Relaxed crystal structures

Na4SrSI4 (I4/mmm), relaxed in r2SCAN:
{"group": "I4/mmm", "cell": {"a": 4.43, "c": 32.577}, "sites": [["Sr", "2a", 0, 0, 0], ["S", "2b", 0, 0, 0.5], ["I", "4e", 0, 0, 0.1014], ["Na", "4e", 0, 0, 0.2031], ["I", "4e", 0, 0, 0.3021], ["Na", "4e", 0, 0, 0.412]]}

Na4SrSeI4 (I4/mmm), relaxed in r2SCAN:
{"group": "I4/mmm", "cell": {"a": 4.496, "c": 32.506}, "sites": [["Sr", "2a", 0, 0, 0], ["Se", "2b", 0, 0, 0.5], ["I", "4e", 0, 0, 0.1023], ["Na", "4e", 0, 0, 0.2027], ["I", "4e", 0, 0, 0.3015], ["Na", "4e", 0, 0, 0.4077]]}

Na4SrSI4 (Pmmn), relaxed in r2SCAN:
{"group": "Pmmn", "origin": 2, "cell": {"a": 4.49, "b": 6.279, "c": 22.855}, "sites": [["Sr", "2a", 0.25, 0.25, 0.0382], ["S", "2b", 0.25, 0.75, 0.0445], ["Na", "2a", 0.25, 0.25, 0.8696], ["I", "2b", 0.25, 0.75, 0.851], ["Na", "2a", 0.25, 0.25, 0.2519], ["I", "2b", 0.25, 0.75, 0.2427], ["Na", "2a", 0.25, 0.25, 0.6562], ["I", "2b", 0.25, 0.75, 0.6501], ["Na", "2a", 0.25, 0.25, 0.4518], ["I", "2b", 0.25, 0.75, 0.4475]]}

Na4SrSeI4 (I-4), relaxed in r2SCAN:
{"group": "I-4", "cell": {"a": 14.398, "c": 12.861}, "sites": [["Sr", "8g", 0.1378, 0.0464, 0.1168], ["Se", "8g", 0.9507, 0.147, 0.1218], ["I", "8g", 0.3507, 0.9504, 0.1269], ["Na", "8g", 0.0384, 0.335, 0.1281], ["I", "8g", 0.2508, 0.251, 0.1256], ["Na", "8g", 0.7697, 0.2453, 0.1248], ["Na", "8g", 0.4512, 0.152, 0.1211], ["I", "8g", 0.851, 0.4542, 0.1243], ["I", "8g", 0.5533, 0.3486, 0.1213], ["Na", "8g", 0.6498, 0.5486, 0.1469]]}

Sr2NI (R-3m), relaxed in r2SCAN:
{"group": "R-3m", "cell": {"a": 4.015, "c": 23.25}, "sites": [["Sr", "6c", 0, 0, 0.2768], ["N", "3a", 0, 0, 0], ["I", "3b", 0, 0, 0.5]]}

Na4SrSI4 (P42/m), relaxed in r2SCAN:
{"group": "P4_2/m", "cell": {"a": 14.352, "c": 6.273}, "sites": [["Sr", "4j", 0.1343, 0.0448, 0], ["S", "4j", 0.9527, 0.1417, 0], ["I", "4j", 0.3479, 0.9505, 0], ["Na", "4j", 0.035, 0.3259, 0], ["I", "4j", 0.2486, 0.2489, 0], ["Na", "4j", 0.7773, 0.2413, 0], ["Na", "4j", 0.4527, 0.1525, 0], ["I", "4j", 0.8526, 0.4524, 0], ["I", "4j", 0.5546, 0.348, 0], ["Na", "4j", 0.6481, 0.5485, 0]]}

Na4SrSI4 (P4/nmm), relaxed in r2SCAN:
{"group": "P4/nmm", "origin": 2, "cell": {"a": 4.454, "c": 32.26}, "sites": [["Sr", "2c", 0.25, 0.25, 0.0444], ["S", "2c", 0.25, 0.25, 0.9531], ["I", "2c", 0.25, 0.25, 0.1477], ["Na", "2c", 0.25, 0.25, 0.249], ["I", "2c", 0.25, 0.25, 0.3486], ["Na", "2c", 0.25, 0.25, 0.4498], ["I", "2c", 0.25, 0.25, 0.5509], ["Na", "2c", 0.25, 0.25, 0.6529], ["I", "2c", 0.25, 0.25, 0.7545], ["Na", "2c", 0.25, 0.25, 0.8638]]}
